Relaxed structures from a DFT study of MoH (P63/mmc)

They can include metastable forms and reference structures, such as a clean host or a free molecule. Learned potentials proposed many of the starting structures, and made any amorphous part.

A crystal (MoH), relaxed in rev-vdW-DF2:
{"group": "P6_3/mmc", "cell": {"a": 2.916, "c": 4.745}, "sites": [["H", "2a", 0, 0, 0], ["Mo", "2c", "1/3", "2/3", 0.25]]}
